Relaxed surfaces of RbAlAs2S5 (P1)

Miller indices refer to the conventional cell with roughly a = 6.4 Å, b = 6.6 Å, c = 6.2 Å, alpha = 107.3°, beta = 92.0°, gamma = 104.3°. A slab's termination, or an adsorbate's site, needn't be the most stable one. Unless it was free, the lattice is the bulk crystal's, which may come from another functional.

A (11-1) slab (3 Al, 6 As, 3 Rb and 15 S atoms), relaxed in r2SCAN with the first 11 atoms held:
27
Lattice="7.6435 0 0 -1.8939 8.5018 0 0 0 26.6241" pbc="T T F"
S 2.735 7.678 11.242
As 3.118 0.801 11.666
S 4.879 4.873 11.686
S -0.262 2.153 12.18
S -0.299 7.814 12.518
Al 5.514 3.161 12.988
Rb 1.576 4.866 13.179
As 7.469 0.341 13.523
S 3.932 1.667 13.577
S 6.193 4.086 14.958
As 4.681 5.711 15.382
As 0.542 4.46 7.999
S 0.397 6.745 8.13
S 6.247 3.372 8.341
S 4.048 5.904 8.464
Rb 7.489 0.186 9.46
Al 2.108 6.352 9.535
As 4.406 4.006 9.602
S 1.397 4.273 10.082
S 1.266 6.987 15.296
S 0.786 1.351 15.367
Al -0.312 8.062 16.489
Rb 5.279 1.135 16.799
S 3.246 4.601 16.787
S 5.651 6.711 17.145
As 1.293 5.798 17.181
S 1.015 7.848 18.353

A (01-1) slab (6 Al, 12 As, 6 Rb and 30 S atoms), relaxed in r2SCAN with the first 20 atoms held:
54
Lattice="7.6435 0 0 3.127 12.3149 0 0 0 31.2918" pbc="T T F"
S 8.336 4.605 13.081
S 9.9 10.763 13.081
Rb 5.033 5.501 14.275
Rb 6.597 11.658 14.275
S 3.195 2.735 15.115
S 4.759 8.892 15.115
Al 1.328 4.026 15.152
Al 2.892 10.183 15.152
As 6.575 1.346 15.522
As 8.139 7.504 15.522
S 2.006 5.953 16.165
S 3.57 12.11 16.165
S 7.39 3.19 16.522
S 8.953 9.347 16.522
S 5.052 0.673 17.099
S 6.616 6.831 17.099
As 3.283 2.1 17.28
As 4.847 8.258 17.28
S 4.15 3.983 18.211
S 5.714 10.141 18.211
S 6.252 11.943 8.678
Rb 7.542 0.055 9.176
Rb 1.84 5.967 9.631
S 6.179 6.81 9.597
S 7.435 3.454 9.911
S 9.108 9.579 9.906
As 3.361 1.62 10.138
As 4.839 8.609 10.289
Al 7.336 10.96 10.331
Al 5.729 4.808 10.399
S 4.919 0.551 11.341
S 4.012 4.087 11.363
S 1.698 1.219 11.732
S 6.095 9.708 11.747
S 3.556 7.578 11.813
As 7.635 2.684 12.092
As 9.283 8.858 12.075
Rb 8.603 5.11 19.147
Rb 9.984 11.263 20.041
S 6.836 2.546 20.05
Al 4.846 3.578 20.324
Al 6.226 9.464 20.379
S 7.963 7.99 20.568
As 2.512 0.892 20.82
As 3.472 6.988 21.114
S 5.256 5.583 21.308
S 6.88 11.392 21.41
S 4.43 8.956 21.588
S 3.675 2.469 21.852
As 7.276 2.765 22.257
S 8.773 4.573 22.285
S 0.929 0.909 22.51
As 7.931 6.756 22.584
S 2.428 7.171 23.149

A (001) slab (3 Al, 6 As, 3 Rb and 15 S atoms), relaxed in r2SCAN with the first 12 atoms held:
27
Lattice="6.3529 0 0 -1.6329 6.4472 0 0 0 32.6748" pbc="T T F"
S 2.928 5.617 12.934
S 1.035 1.182 13.845
Rb 4.254 2.517 14.213
As -0.005 6.053 15.348
S 4.309 5.54 16.212
S 2.576 1 16.883
As 1.549 3.049 16.971
S -0.439 2.456 17.844
Al 4.714 4.351 18.07
S 2.68 3.656 18.829
S -0.846 5.668 19.741
Rb 4.006 0.556 20.108
S 1.591 3.028 7.966
Rb 4.879 3.954 8.737
As 2.01 1.539 9.438
S -0.109 0.906 10.208
As 1.833 4.857 11.095
S 2.792 2.816 11.239
S -0.172 4.393 12.069
Al -1.402 6.286 12.132
As -0.17 4.137 21.217
S 4.111 3.566 22.117
S 0.635 5.505 22.871
As 1.179 1.072 22.957
Al 4.241 2.062 23.678
S 5.687 0.498 24.127
S 2.35 1.785 24.758

A (110) slab (3 Al, 6 As, 3 Rb and 15 S atoms), relaxed in r2SCAN with the first 9 atoms held:
27
Lattice="6.218 0 0 1.7143 10.1193 0 0 0 26.6274" pbc="T T F"
S 3.174 5.854 11.788
S 2.602 9.258 12.256
Al 2.839 3.757 12.543
S 0.719 3.039 12.678
As 2.08 7.23 13.193
Rb 4.029 0.018 13.672
As 5.875 4.501 14.056
S 3.977 3.35 14.465
S 3.606 7.478 14.84
S 3.848 0.813 8.043
S 2.19 3.896 8.371
S 2.748 8.307 8.784
Al 4.701 9.257 9.096
Rb 5.346 4.729 9.279
As 2.316 2.034 9.372
As 7.772 9.609 10.213
S 6.008 8.184 10.517
S 3.835 2.34 11.11
S 6.875 4.287 16.134
S 2.152 0.712 16.193
S 6.713 8.637 16.42
Al 2.746 8.834 16.447
As 0.458 2.364 17.374
Rb 3.708 5.046 17.416
As 5.341 9.911 17.778
S 3.832 8.354 18.372
S 1.465 2.989 19.082
